Relaxed crystal structures

Ag2MgSnO4 (C2/c), relaxed in r2SCAN+rVV10:
{"group": "C2/c", "cell": {"a": 12.99, "b": 6.245, "c": 5.405, "beta": 105.77}, "sites": [["Sn", "4e", 0, 0.1334, 0.25], ["Mg", "4e", 0, 0.6191, 0.25], ["Ag", "8f", 0.2514, 0.1251, 0.7512], ["O", "8f", 0.0834, 0.1195, 0.6384], ["O", "8f", 0.0832, 0.6281, 0.6373]]}

CaAg2SnO4 (C2/c), relaxed in r2SCAN+rVV10:
{"group": "C2/c", "cell": {"a": 12.98, "b": 6.744, "c": 5.659, "beta": 105.14}, "sites": [["Sn", "4e", 0, 0.1216, 0.25], ["Ca", "4e", 0, 0.6218, 0.25], ["Ag", "8f", 0.2493, 0.1306, 0.7335], ["O", "8f", 0.0837, 0.1025, 0.6207], ["O", "8f", 0.0875, 0.6548, 0.658]]}

KAgMgSnO4 (P21/c), relaxed in r2SCAN+rVV10:
{"group": "P2_1/c", "cell": {"a": 12.302, "b": 6.309, "c": 5.452, "beta": 89.73}, "sites": [["Ag", "4e", -0.0016, 0.125, 0.2487], ["K", "4e", 0.5041, 0.1267, 0.2403], ["Sn", "4e", 0.2533, 0.117, 0.5817], ["Mg", "4e", 0.2513, 0.6315, 0.585], ["O", "4e", 0.1691, 0.1307, 0.2493], ["O", "4e", 0.1698, 0.621, 0.2515], ["O", "4e", 0.3416, 0.1337, 0.9126], ["O", "4e", 0.3433, 0.6175, 0.9198]]}

KAgMgSnO4 (P21/c), relaxed in HSEsol:
{"group": "P2_1/c", "cell": {"a": 12.197, "b": 6.297, "c": 5.433, "beta": 89.69}, "sites": [["Ag", "4e", -0.0014, 0.1248, 0.2492], ["K", "4e", 0.5044, 0.1266, 0.2402], ["Sn", "4e", 0.2532, 0.1175, 0.5818], ["Mg", "4e", 0.2506, 0.6319, 0.5851], ["O", "4e", 0.1687, 0.1322, 0.2507], ["O", "4e", 0.1693, 0.6191, 0.2506], ["O", "4e", 0.3411, 0.135, 0.9115], ["O", "4e", 0.3428, 0.6162, 0.9205]]}

LiAgMgSnO4 (P21/c), relaxed in r2SCAN+rVV10:
{"group": "P2_1/c", "cell": {"a": 11.146, "b": 6.15, "c": 5.335, "beta": 89.67}, "sites": [["Ag", "4e", -0.002, 0.1253, 0.2481], ["Li", "4e", 0.5028, 0.1307, 0.2617], ["Sn", "4e", 0.2813, 0.1157, 0.5808], ["Mg", "4e", 0.2818, 0.6304, 0.5832], ["O", "4e", 0.1868, 0.1286, 0.247], ["O", "4e", 0.1878, 0.6242, 0.2523], ["O", "4e", 0.3816, 0.1332, 0.9112], ["O", "4e", 0.3842, 0.6202, 0.9182]]}

Li5Ag3Sn4O12 (C2/m), relaxed in r2SCAN+rVV10:
{"group": "C2/m", "cell": {"a": 5.364, "b": 9.25, "c": 11.174, "beta": 89.83}, "sites": [["Ag", "2a", 0, 0, 0], ["Ag", "4g", 0, 0.3328, 0], ["Li", "2c", 0, 0, 0.5], ["Li", "4h", 0, 0.3452, 0.5], ["Li", "4i", 0.3288, 0, 0.2672], ["Sn", "8j", 0.3316, 0.3328, 0.2834], ["O", "4i", -0.0119, 0, 0.1865], ["O", "8j", 0.0035, 0.3301, 0.1866], ["O", "4i", 0.6907, 0, 0.3879], ["O", "8j", 0.652, 0.3214, 0.3848]]}

Li7Ag5Sc4Sn4O20 (C2/m), relaxed in r2SCAN+rVV10:
{"group": "C2/m", "cell": {"a": 5.382, "b": 15.583, "c": 11.155, "beta": 90.75}, "sites": [["Ag", "2a", 0, 0, 0], ["Ag", "4g", 0, 0.1994, 0], ["Ag", "4g", 0, 0.401, 0], ["Li", "2c", 0, 0, 0.5], ["Li", "4h", 0, 0.1944, 0.5], ["Li", "4h", 0, 0.4117, 0.5], ["Li", "4i", 0.337, 0, 0.2644], ["Sc", "8j", 0.3341, 0.195, 0.2823], ["Sn", "8j", 0.3355, 0.4016, 0.2824], ["O", "4i", -0.0054, 0, 0.1868], ["O", "8j", -0.0062, 0.1987, 0.1865], ["O", "8j", 0.0098, 0.3993, 0.1861], ["O", "4i", 0.6896, 0, 0.3874], ["O", "8j", 0.6722, 0.1977, 0.3811], ["O", "8j", 0.6541, 0.3935, 0.3855]]}

K3Na2Ag3Sn4O12 (C2/m), relaxed in r2SCAN:
{"group": "C2/m", "cell": {"a": 5.624, "b": 9.75, "c": 12.448, "beta": 90.23}, "sites": [["Ag", "2a", 0, 0, 0], ["Ag", "4g", 0, 0.3177, 0], ["K", "2c", 0, 0, 0.5], ["K", "4h", 0, 0.3449, 0.5], ["Na", "4i", 0.3306, 0, 0.2418], ["Sn", "8j", 0.3311, 0.3332, 0.2549], ["O", "4i", -0.0449, 0, 0.1664], ["O", "8j", 0.0174, 0.3128, 0.1671], ["O", "4i", 0.6998, 0, 0.3442], ["O", "8j", 0.6463, 0.3149, 0.3463]]}

KCaAgSnO4 (P21/c), relaxed in r2SCAN+rVV10:
{"group": "P2_1/c", "cell": {"a": 12.338, "b": 6.748, "c": 5.681, "beta": 88.55}, "sites": [["Ag", "4e", 0.0022, 0.1206, 0.2688], ["K", "4e", 0.5053, 0.1293, 0.2324], ["Sn", "4e", 0.2572, 0.1268, 0.5842], ["Ca", "4e", 0.2444, 0.6271, 0.5891], ["O", "4e", 0.17, 0.1515, 0.2715], ["O", "4e", 0.1635, 0.5929, 0.2331], ["O", "4e", 0.3444, 0.1443, 0.9025], ["O", "4e", 0.3482, 0.5974, 0.9345]]}

K8Ag8Mg8HfSn7O32 (P1), relaxed in r2SCAN+rVV10:
{"group": "P1", "cell": {"a": 12.301, "b": 6.316, "c": 10.912, "alpha": 90.05, "beta": 89.77, "gamma": 90}, "sites": [["Ag", "1a", 0.998, 0.125, 0.124], ["Ag", "1a", 0.0017, 0.6248, 0.1268], ["Ag", "1a", 0.0005, 0.8703, 0.3785], ["Ag", "1a", 0.9977, 0.377, 0.377], ["Ag", "1a", 0.9984, 0.1243, 0.6255], ["Ag", "1a", 0.0015, 0.6244, 0.6278], ["Ag", "1a", 0.0015, 0.8747, 0.8764], ["Ag", "1a", 0.9987, 0.3749, 0.8754], ["K", "1a", 0.5036, 0.1264, 0.1216], ["K", "1a", 0.4958, 0.626, 0.1306], ["K", "1a", 0.4963, 0.8721, 0.3816], ["K", "1a", 0.5031, 0.3726, 0.3709], ["K", "1a", 0.5036, 0.1264, 0.621], ["K", "1a", 0.4958, 0.6258, 0.6313], ["K", "1a", 0.4962, 0.8733, 0.8808], ["K", "1a", 0.5042, 0.3728, 0.8713], ["Hf", "1a", 0.2498, 0.1089, 0.2918], ["Sn", "1a", 0.7462, 0.6162, 0.4605], ["Sn", "1a", 0.7464, 0.8823, 0.2104], ["Sn", "1a", 0.2539, 0.3836, 0.0418], ["Sn", "1a", 0.2533, 0.117, 0.7918], ["Sn", "1a", 0.7468, 0.6164, 0.9605], ["Sn", "1a", 0.7466, 0.8823, 0.7105], ["Sn", "1a", 0.2527, 0.3831, 0.5422], ["Mg", "1a", 0.2509, 0.625, 0.2943], ["Mg", "1a", 0.7484, 0.1309, 0.4589], ["Mg", "1a", 0.7485, 0.3679, 0.2088], ["Mg", "1a", 0.2507, 0.8684, 0.0418], ["Mg", "1a", 0.2514, 0.6312, 0.7936], ["Mg", "1a", 0.7487, 0.1309, 0.9588], ["Mg", "1a", 0.7487, 0.3678, 0.7088], ["Mg", "1a", 0.2512, 0.8668, 0.5445], ["O", "1a", 0.1682, 0.1313, 0.1232], ["O", "1a", 0.8309, 0.6302, 0.1268], ["O", "1a", 0.8302, 0.8685, 0.3769], ["O", "1a", 0.1673, 0.3722, 0.3783], ["O", "1a", 0.1692, 0.1298, 0.6253], ["O", "1a", 0.8307, 0.6301, 0.6266], ["O", "1a", 0.8309, 0.8686, 0.8767], ["O", "1a", 0.1694, 0.3694, 0.8755], ["O", "1a", 0.1702, 0.6218, 0.1268], ["O", "1a", 0.8299, 0.1202, 0.1258], ["O", "1a", 0.8296, 0.3783, 0.3756], ["O", "1a", 0.1685, 0.8731, 0.3776], ["O", "1a", 0.1699, 0.6207, 0.6282], ["O", "1a", 0.8301, 0.1201, 0.6256], ["O", "1a", 0.8303, 0.3784, 0.8757], ["O", "1a", 0.1697, 0.879, 0.8759], ["O", "1a", 0.3407, 0.1339, 0.4556], ["O", "1a", 0.6581, 0.6329, 0.2949], ["O", "1a", 0.6584, 0.8656, 0.0449], ["O", "1a", 0.3409, 0.3659, 0.2068], ["O", "1a", 0.3416, 0.1331, 0.9575], ["O", "1a", 0.6585, 0.633, 0.7951], ["O", "1a", 0.6581, 0.8655, 0.5452], ["O", "1a", 0.3416, 0.3658, 0.7074], ["O", "1a", 0.3432, 0.6169, 0.4614], ["O", "1a", 0.6563, 0.1166, 0.2913], ["O", "1a", 0.6568, 0.3819, 0.0413], ["O", "1a", 0.3427, 0.8837, 0.2129], ["O", "1a", 0.3432, 0.6184, 0.9603], ["O", "1a", 0.6568, 0.1169, 0.7913], ["O", "1a", 0.6564, 0.3818, 0.5414], ["O", "1a", 0.3435, 0.8826, 0.7109]]}

RbAgMgSnO4 (P21/c), relaxed in r2SCAN:
{"group": "P2_1/c", "cell": {"a": 12.627, "b": 6.394, "c": 5.518, "beta": 89.68}, "sites": [["Ag", "4e", -0.0016, 0.1246, 0.249], ["Rb", "4e", 0.5062, 0.1267, 0.2435], ["Sn", "4e", 0.2467, 0.118, 0.5808], ["Mg", "4e", 0.2438, 0.6317, 0.5843], ["O", "4e", 0.165, 0.1317, 0.2494], ["O", "4e", 0.166, 0.6192, 0.2499], ["O", "4e", 0.3322, 0.1352, 0.9106], ["O", "4e", 0.3332, 0.6161, 0.9193]]}

NaAgMgSnO4 (P21/c), relaxed in r2SCAN+rVV10:
{"group": "P2_1/c", "cell": {"a": 11.615, "b": 6.231, "c": 5.391, "beta": 89.71}, "sites": [["Ag", "4e", -0.0015, 0.125, 0.2485], ["Na", "4e", 0.503, 0.1259, 0.2439], ["Sn", "4e", 0.2695, 0.1162, 0.5819], ["Mg", "4e", 0.2677, 0.6314, 0.585], ["O", "4e", 0.1795, 0.1302, 0.2488], ["O", "4e", 0.1797, 0.622, 0.2526], ["O", "4e", 0.3645, 0.1326, 0.9132], ["O", "4e", 0.3657, 0.6194, 0.9193]]}
